Relaxed structures: Fm-3m BaF2(110) on P3121 BaZnO2(10-10)

3 cells of BaF2(110) on 2 of BaZnO2(10-10), with [001] along [1-210]; the film is strained by +2.6% and −4.8% in the plane and +1.3% along its normal. The learned potential PET-MAD placed the film on the substrate, for up to three pairs of terminations. DFT then relaxed up to 6 Å on each side of the interface, with the rest of the substrate held and the rest of the film rigid, and the same atoms of each slab alone.

The interface (51 Ba, 54 F, 48 O and 24 Zn atoms), relaxed in r2SCAN+rVV10:
177
Lattice="5.8628 0 0 0 13.4023 0 0 0 51.84" pbc="T T F"
Ba 0.861 4.152 6.731
Ba 0.861 10.853 6.731
O 4.23 4.737 6.77
O 4.23 11.438 6.77
O 5.412 1.936 7.43
O 5.412 8.637 7.43
Zn 1.092 1.004 7.699
Zn 1.092 7.705 7.699
Zn 4.059 3.288 8.003
Zn 4.059 9.989 8.003
O 2.418 2.29 8.187
O 2.418 8.991 8.187
Ba 3.96 6.571 8.398
Ba 3.96 13.272 8.398
O 1.3 6.035 8.509
O 1.3 12.736 8.509
O 4.948 4.135 9.645
O 4.948 10.836 9.645
Zn 0.445 5.524 10.198
Zn 0.445 12.225 10.198
Ba 0.842 2.341 10.337
Ba 0.842 9.042 10.337
O 5.129 0.277 10.891
O 5.129 6.978 10.891
O 1.328 4.746 11.744
O 1.328 11.447 11.744
Ba 3.945 4.467 11.986
Ba 3.945 11.169 11.986
Zn 4.147 1.117 12.335
Zn 4.147 7.818 12.335
O 2.423 1.955 12.376
O 2.423 8.656 12.376
O 5.354 2.512 13.162
Zn 1.215 3.351 13.203
O 5.354 9.213 13.162
Zn 1.215 10.052 13.203
Ba 1.014 0 13.552
Ba 1.014 6.701 13.552
O 4.259 6.423 13.795
O 4.259 13.124 13.795
O 2.112 4.189 14.676
O 2.112 10.89 14.676
Ba 3.836 2.234 15.308
Zn 3.432 5.584 15.308
Ba 3.836 8.935 15.308
Zn 3.432 12.286 15.308
O 2.112 0.278 15.94
O 2.112 6.979 15.94
O 4.259 4.746 16.821
O 4.259 11.447 16.821
Ba 1.014 4.467 17.064
Ba 1.014 11.169 17.064
Zn 1.215 1.117 17.413
Zn 1.215 7.818 17.413
O 5.354 1.955 17.453
O 5.354 8.656 17.453
O 2.423 2.512 18.24
O 2.423 9.213 18.24
Zn 4.147 3.351 18.28
Zn 4.147 10.052 18.28
Ba 3.945 0 18.63
Ba 3.945 6.701 18.63
O 1.328 6.423 18.872
O 1.328 13.124 18.872
O 5.044 4.189 19.753
O 5.044 10.89 19.753
Ba 0.904 2.234 20.385
Zn 0.501 5.584 20.385
Ba 0.904 8.935 20.385
Zn 0.501 12.286 20.385
O 5.051 0.274 20.993
O 5.042 6.994 21.025
O 1.307 4.725 21.908
O 1.302 11.423 21.884
Ba 3.942 4.418 22.078
Ba 3.924 11.112 22.128
Zn 4.1 1.09 22.416
O 2.433 1.985 22.539
Zn 4.131 7.759 22.572
O 2.449 8.712 22.598
O 5.382 2.459 23.239
Zn 1.213 3.364 23.396
O 5.343 9.17 23.352
Zn 1.159 10.085 23.395
Ba 0.922 0.033 23.643
Ba 0.986 6.714 23.664
O 4.305 6.215 23.869
O 4.191 13.116 23.889
O 1.902 11.075 24.873
O 2.06 4.002 25.005
Ba 3.88 2.171 25.34
Zn 3.294 5.506 25.37
Zn 3.163 12.533 25.396
Ba 3.64 9.165 25.514
O 2.317 7.045 25.859
O 2.035 0.548 26.103
F 4.448 4.476 26.833
F 4.1 11.612 26.82
F 5.128 0.924 27.325
Ba 0.958 2.838 27.395
Ba 0.814 11.694 27.36
F 5.255 9.285 27.503
F 2.178 9.485 27.72
Ba 0.865 7.245 27.793
F 1.312 4.933 28.729
F 2.43 2.538 29.48
Ba 3.93 0.467 29.614
F 5.312 2.746 29.616
F 2.331 11.826 29.588
Ba 3.822 4.952 29.66
Ba 3.828 9.559 29.706
F 5.362 11.706 29.679
F 2.447 7.306 29.785
F 5.155 7.219 29.865
F 2.433 0.54 31.839
F 5.347 0.536 31.824
Ba 0.951 2.76 31.806
F 2.42 4.95 31.853
F 5.322 4.947 31.852
Ba 0.931 7.208 31.897
F 2.38 9.493 31.901
F 5.359 9.492 31.886
Ba 0.956 11.714 31.876
Ba 3.883 0.526 34.07
F 2.426 2.759 34.07
F 5.338 2.761 34.07
Ba 3.883 4.993 34.07
F 2.426 7.226 34.07
F 5.338 7.228 34.07
Ba 3.883 9.461 34.07
F 2.426 11.694 34.07
F 5.338 11.696 34.07
F 2.407 0.527 36.274
F 5.357 0.525 36.273
Ba 0.951 2.76 36.273
F 2.407 4.994 36.274
F 5.357 4.992 36.273
Ba 0.951 7.227 36.273
F 2.407 9.462 36.274
F 5.357 9.46 36.273
Ba 0.951 11.695 36.273
Ba 3.883 0.526 38.477
F 2.426 2.759 38.477
F 5.338 2.761 38.478
Ba 3.883 4.993 38.477
F 2.426 7.226 38.477
F 5.338 7.228 38.478
Ba 3.883 9.461 38.477
F 2.426 11.694 38.477
F 5.338 11.696 38.478
F 2.415 0.524 40.699
F 5.354 0.523 40.698
Ba 0.952 2.759 40.672
F 2.415 4.992 40.699
F 5.354 4.991 40.698
Ba 0.952 7.226 40.672
F 2.415 9.459 40.699
F 5.354 9.458 40.698
Ba 0.952 11.694 40.672
F 2.411 2.756 42.9
F 5.355 2.756 42.901
F 2.411 7.223 42.9
F 5.355 7.224 42.901
F 2.411 11.69 42.9
F 5.355 11.691 42.901
Ba 3.883 0.522 42.954
Ba 3.883 4.989 42.954
Ba 3.883 9.456 42.954
F 2.326 0.518 45.047
F 5.443 0.517 45.045
Ba 0.951 2.751 44.984
F 2.326 4.986 45.047
F 5.443 4.985 45.045
Ba 0.951 7.219 44.984
F 2.326 9.453 45.047
F 5.443 9.452 45.045
Ba 0.951 11.686 44.984

The strained slab of Fm-3m BaF2(110) alone (27 Ba and 54 F atoms), relaxed in r2SCAN+rVV10:
81
Lattice="5.8628 0 0 0 13.4023 0 0 0 30.72" pbc="T T F"
F 2.326 0.519 6.597
F 5.421 0.518 6.597
Ba 0.942 2.752 6.646
F 2.326 4.986 6.597
F 5.421 4.986 6.597
Ba 0.942 7.22 6.645
F 2.326 9.454 6.597
F 5.421 9.453 6.597
Ba 0.942 11.688 6.645
Ba 3.873 0.52 8.69
F 2.402 2.753 8.739
F 5.345 2.753 8.739
Ba 3.873 4.987 8.69
F 2.402 7.221 8.738
F 5.345 7.221 8.739
Ba 3.873 9.455 8.69
F 2.401 11.688 8.739
F 5.345 11.688 8.738
F 2.403 0.521 10.944
F 5.345 0.521 10.944
F 2.402 4.989 10.944
F 5.345 4.989 10.944
F 2.402 9.456 10.944
F 5.345 9.456 10.944
Ba 0.942 2.755 10.965
Ba 0.942 7.222 10.965
Ba 0.943 11.689 10.964
Ba 3.874 0.523 13.157
F 2.417 2.755 13.157
F 5.33 2.757 13.158
Ba 3.874 4.99 13.157
F 2.417 7.223 13.157
F 5.33 7.225 13.158
Ba 3.874 9.457 13.157
F 2.417 11.69 13.157
F 5.33 11.692 13.158
F 2.399 0.524 15.361
F 5.349 0.521 15.361
Ba 0.943 2.756 15.361
F 2.399 4.991 15.361
F 5.349 4.989 15.361
Ba 0.943 7.224 15.361
F 2.399 9.458 15.361
F 5.349 9.456 15.361
Ba 0.943 11.691 15.361
Ba 3.874 0.523 17.565
F 2.417 2.755 17.565
F 5.33 2.757 17.565
Ba 3.874 4.99 17.565
F 2.417 7.223 17.565
F 5.33 7.225 17.565
Ba 3.874 9.457 17.565
F 2.417 11.69 17.565
F 5.33 11.692 17.565
F 2.407 0.521 19.786
F 5.346 0.52 19.785
Ba 0.943 2.755 19.759
F 2.407 4.988 19.786
F 5.346 4.987 19.785
Ba 0.943 7.223 19.759
F 2.407 9.456 19.786
F 5.346 9.455 19.785
Ba 0.943 11.69 19.759
Ba 3.875 0.518 22.041
F 2.402 2.752 21.988
F 5.346 2.753 21.988
Ba 3.875 4.986 22.041
F 2.402 7.22 21.988
F 5.346 7.22 21.988
Ba 3.875 9.453 22.041
F 2.402 11.687 21.988
F 5.346 11.688 21.988
F 2.317 0.515 24.135
F 5.434 0.514 24.133
Ba 0.943 2.748 24.072
F 2.317 4.982 24.135
F 5.434 4.981 24.133
Ba 0.943 7.215 24.072
F 2.317 9.45 24.135
F 5.434 9.449 24.133
Ba 0.943 11.683 24.072

The interface (51 Ba, 54 F, 48 O and 24 Zn atoms), relaxed in r2SCAN+rVV10:
177
Lattice="5.8628 0 0 0 13.4023 0 0 0 51.84" pbc="T T F"
Ba 0.974 6.277 6.509
Ba 0.974 12.978 6.509
O 4.53 0.009 6.993
O 4.53 6.71 6.993
O 2.1 4.282 7.493
O 2.1 10.984 7.493
Ba 3.741 2.219 8.135
Zn 3.482 5.579 8.094
Ba 3.741 8.92 8.135
Zn 3.482 12.28 8.094
O 2.033 0.324 8.711
O 2.033 7.025 8.711
O 4.239 4.763 9.675
O 4.239 11.465 9.675
Ba 1.034 4.463 9.893
Ba 1.034 11.164 9.893
Zn 1.183 1.115 10.233
Zn 1.183 7.816 10.233
O 5.344 1.979 10.257
O 5.344 8.681 10.257
O 2.438 2.486 11.03
O 2.438 9.187 11.03
Zn 4.152 3.363 11.092
Zn 4.152 10.064 11.092
Ba 3.942 0.011 11.452
Ba 3.942 6.713 11.452
O 1.313 6.441 11.701
O 1.313 13.142 11.701
O 5.044 4.189 12.575
O 5.044 10.89 12.575
Ba 0.904 2.234 13.207
Zn 0.501 5.584 13.207
Ba 0.904 8.935 13.207
Zn 0.501 12.286 13.207
O 5.044 0.278 13.839
O 5.044 6.979 13.839
O 1.328 4.746 14.72
O 1.328 11.447 14.72
Ba 3.945 4.467 14.963
Ba 3.945 11.169 14.963
Zn 4.147 1.117 15.312
Zn 4.147 7.818 15.312
O 2.423 1.955 15.352
O 2.423 8.656 15.352
O 5.354 2.512 16.139
O 5.354 9.213 16.139
Zn 1.215 3.351 16.179
Zn 1.215 10.052 16.179
Ba 1.014 0 16.529
Ba 1.014 6.701 16.529
O 4.259 6.423 16.771
O 4.259 13.124 16.771
O 2.112 4.189 17.652
O 2.112 10.89 17.652
Ba 3.836 2.234 18.284
Zn 3.432 5.584 18.284
Ba 3.836 8.935 18.284
Zn 3.432 12.286 18.284
O 2.112 0.278 18.916
O 2.112 6.979 18.916
O 4.259 4.746 19.797
O 4.259 11.447 19.797
Ba 1.014 4.467 20.04
Ba 1.014 11.169 20.04
Zn 1.215 1.117 20.389
O 5.354 1.955 20.43
Zn 1.215 7.818 20.389
O 5.354 8.656 20.43
O 2.432 2.529 21.093
O 2.448 9.201 21.205
Zn 4.128 3.38 21.283
Zn 4.165 10.067 21.278
Ba 3.928 0.034 21.608
Ba 3.956 6.666 21.623
O 1.336 13.114 21.815
O 1.27 6.46 21.967
O 5.019 4.311 22.692
O 5.118 10.857 22.764
Ba 0.814 2.263 23.143
Ba 0.882 8.807 23.276
Zn 0.547 12.346 23.38
Zn 0.519 5.529 23.521
O 5.04 0.232 23.934
O 4.9 6.983 24.134
O 3.112 2.28 24.589
O 1.216 4.504 24.98
Ba 3.926 11.536 25.088
O 1.377 11.931 25.062
Ba 3.857 4.812 25.342
Zn 4.131 8.265 25.271
Zn 4.517 1.35 25.432
O 2.364 8.851 25.425
Zn 1.76 2.656 25.779
Zn 1.157 10.301 25.92
O 5.291 9.528 26.134
O 0.145 2.017 26.431
F 3.929 13.389 26.971
F 3.004 3 27.405
F 5.039 6.075 27.579
F 2.316 5.926 27.696
Ba 0.88 7.976 27.711
Ba 0.866 13.221 27.689
F 1.794 10.636 27.824
Ba 0.632 3.997 28.111
F 0.793 1.728 29.373
F 5.169 12.678 29.723
F 5.168 8.426 29.788
Ba 3.632 1.717 29.851
F 2.215 8.377 29.914
Ba 3.628 10.613 29.862
F 2.317 12.821 29.884
Ba 3.666 6.201 29.963
F 4.977 4.003 30.122
F 2.241 4.064 30.104
F 2.195 10.645 32.044
Ba 0.716 12.917 32.011
F 2.223 1.682 32.107
F 5.072 1.665 32.09
F 2.165 6.218 32.131
F 5.15 6.214 32.126
Ba 0.714 8.432 32.118
F 5.099 10.645 32.057
Ba 0.722 3.881 32.16
Ba 3.649 1.714 34.311
F 2.192 3.946 34.311
F 5.104 3.948 34.311
Ba 3.649 6.181 34.311
F 2.192 8.414 34.311
F 5.104 8.416 34.311
Ba 3.649 10.648 34.311
F 2.192 12.881 34.311
F 5.104 12.883 34.311
F 2.173 1.714 36.515
F 5.123 1.712 36.514
Ba 0.717 3.947 36.514
F 2.173 6.182 36.515
F 5.123 6.18 36.514
Ba 0.717 8.415 36.514
F 2.173 10.649 36.515
F 5.123 10.647 36.514
Ba 0.717 12.882 36.514
Ba 3.649 1.714 38.718
F 2.192 3.946 38.718
F 5.104 3.948 38.719
Ba 3.649 6.181 38.718
F 2.192 8.414 38.718
F 5.104 8.416 38.719
Ba 3.649 10.648 38.718
F 2.192 12.881 38.718
F 5.104 12.883 38.719
F 2.181 1.712 40.94
F 5.12 1.711 40.939
Ba 0.718 3.946 40.913
F 2.181 6.179 40.94
F 5.12 6.178 40.939
Ba 0.718 8.414 40.913
F 2.181 10.646 40.94
F 5.12 10.646 40.939
Ba 0.718 12.881 40.913
F 2.177 3.943 43.141
F 5.121 3.944 43.142
F 2.177 8.41 43.141
F 5.121 8.411 43.142
F 2.177 12.878 43.141
F 5.121 12.879 43.142
Ba 3.649 1.709 43.195
Ba 3.649 6.176 43.195
Ba 3.649 10.644 43.195
Ba 0.717 3.939 45.225
Ba 0.717 8.406 45.225
Ba 0.717 12.874 45.225
F 2.092 1.706 45.288
F 5.208 1.705 45.286
F 2.092 6.173 45.288
F 5.208 6.172 45.286
F 2.092 10.641 45.288
F 5.208 10.639 45.286

The interface (51 Ba, 54 F, 48 O and 24 Zn atoms), relaxed in r2SCAN+rVV10:
177
Lattice="5.8628 0 0 0 13.4023 0 0 0 53.76" pbc="T T F"
O 5.218 1.656 7.131
O 5.218 8.357 7.131
Zn 1.134 1.402 7.407
Zn 1.134 8.104 7.407
O 2.515 2.436 8.109
Zn 4.291 2.989 8.063
O 2.515 9.137 8.109
Zn 4.291 9.69 8.063
Ba 3.896 6.457 8.229
Ba 3.896 13.158 8.229
O 1.398 6.549 8.622
O 1.398 13.25 8.622
O 4.978 4.204 9.32
O 4.978 10.905 9.32
Zn 0.502 5.571 9.96
Zn 0.502 12.272 9.96
Ba 0.913 2.254 10.168
Ba 0.913 8.955 10.168
O 4.96 0.233 10.651
O 4.96 6.934 10.651
O 1.249 4.733 11.547
O 1.249 11.434 11.547
Ba 3.94 4.493 11.773
Ba 3.94 11.194 11.773
Zn 4.146 1.11 12.146
Zn 4.146 7.811 12.146
O 2.423 1.955 12.209
O 2.423 8.656 12.209
O 5.354 2.512 12.995
Zn 1.215 3.351 13.036
O 5.354 9.213 12.995
Zn 1.215 10.052 13.036
Ba 1.014 0 13.385
Ba 1.014 6.701 13.385
O 4.259 6.423 13.627
O 4.259 13.124 13.627
O 2.112 4.189 14.509
O 2.112 10.89 14.509
Ba 3.836 2.234 15.141
Zn 3.432 5.584 15.141
Ba 3.836 8.935 15.141
Zn 3.432 12.286 15.141
O 2.112 0.278 15.773
O 2.112 6.979 15.773
O 4.259 4.746 16.654
O 4.259 11.447 16.654
Ba 1.014 4.467 16.896
Ba 1.014 11.169 16.896
Zn 1.215 1.117 17.246
Zn 1.215 7.818 17.246
O 5.354 1.955 17.286
O 5.354 8.656 17.286
O 2.423 2.512 18.073
Zn 4.147 3.351 18.113
O 2.423 9.213 18.073
Zn 4.147 10.052 18.113
Ba 3.945 0 18.462
Ba 3.945 6.701 18.462
O 1.328 6.423 18.705
O 1.328 13.124 18.705
O 5.044 4.189 19.586
O 5.044 10.89 19.586
Ba 0.904 2.234 20.218
Zn 0.501 5.584 20.218
Ba 0.904 8.935 20.218
Zn 0.501 12.286 20.218
O 5.044 0.278 20.85
O 5.044 6.979 20.85
O 1.31 4.734 21.73
O 1.315 11.443 21.723
Ba 3.931 11.17 21.94
Ba 3.946 4.45 21.999
Zn 4.143 1.117 22.331
Zn 4.165 7.786 22.331
O 2.421 1.987 22.447
O 2.452 8.661 22.39
O 5.349 9.195 23.114
O 5.325 2.495 23.205
Zn 1.161 3.378 23.228
Zn 1.185 10.052 23.157
Ba 1.074 6.705 23.53
Ba 1.008 0.001 23.581
O 4.243 13.087 23.708
O 4.315 6.403 23.799
O 2.013 4.267 24.703
O 2.048 10.844 24.651
Ba 3.775 9.021 25.19
Ba 3.639 2.229 25.308
Zn 3.466 12.299 25.274
Zn 3.505 5.597 25.364
O 2.156 0.135 26.01
O 2.258 7.063 25.99
O 4.304 4.402 26.636
O 4.392 11.254 26.55
Ba 0.955 11.394 26.913
Ba 0.923 5.17 26.99
F 5.312 1.436 28.895
Ba 3.821 12.689 28.867
F 2.321 10.378 28.957
F 2.498 1.562 29.094
Ba 3.926 3.681 29.103
F 2.382 5.852 29.118
F 5.341 6.068 29.06
Ba 3.754 8.152 29.064
F 5.277 10.319 29.096
Ba 0.915 1.451 31.114
F 2.366 12.608 31.111
F 5.277 12.645 31.113
F 2.363 3.727 31.246
F 5.357 3.716 31.244
F 2.355 8.184 31.192
F 5.251 8.163 31.205
Ba 0.874 10.418 31.2
Ba 0.901 5.952 31.275
F 2.365 1.457 33.39
F 5.295 1.461 33.391
Ba 3.83 3.684 33.426
F 5.271 5.947 33.442
F 2.387 5.956 33.441
Ba 3.828 8.191 33.435
F 2.37 10.415 33.412
F 5.283 10.419 33.414
Ba 3.827 12.654 33.373
Ba 0.898 1.478 35.619
F 2.354 3.712 35.62
F 5.304 3.71 35.619
Ba 0.898 5.945 35.619
F 2.354 8.18 35.62
F 5.304 8.178 35.619
Ba 0.898 10.412 35.619
F 2.354 12.647 35.62
F 5.304 12.645 35.619
F 2.372 1.476 37.823
F 5.285 1.478 37.823
Ba 3.829 3.711 37.823
F 2.372 5.944 37.823
F 5.285 5.946 37.823
Ba 3.829 8.179 37.823
F 2.372 10.411 37.823
F 5.285 10.413 37.823
Ba 3.829 12.646 37.823
Ba 0.898 1.478 40.027
F 2.354 3.712 40.027
F 5.304 3.71 40.027
Ba 0.898 5.945 40.027
F 2.354 8.18 40.027
F 5.304 8.178 40.027
Ba 0.898 10.412 40.027
F 2.354 12.647 40.027
F 5.304 12.645 40.027
F 2.37 1.475 42.247
F 5.293 1.476 42.248
Ba 3.83 3.71 42.221
F 2.37 5.942 42.247
F 5.293 5.943 42.248
Ba 3.83 8.178 42.221
F 2.37 10.41 42.247
F 5.293 10.411 42.248
Ba 3.83 12.645 42.221
F 2.37 3.708 44.45
F 5.289 3.707 44.45
F 2.37 8.175 44.45
F 5.289 8.175 44.45
F 2.37 12.643 44.45
F 5.289 12.642 44.45
Ba 0.898 1.473 44.503
Ba 0.898 5.941 44.503
Ba 0.898 10.408 44.503
Ba 3.829 3.703 46.534
Ba 3.829 8.17 46.534
Ba 3.829 12.638 46.534
F 2.458 1.469 46.595
F 5.204 1.47 46.597
F 2.458 5.936 46.595
F 5.204 5.937 46.597
F 2.458 10.404 46.595
F 5.204 10.405 46.597
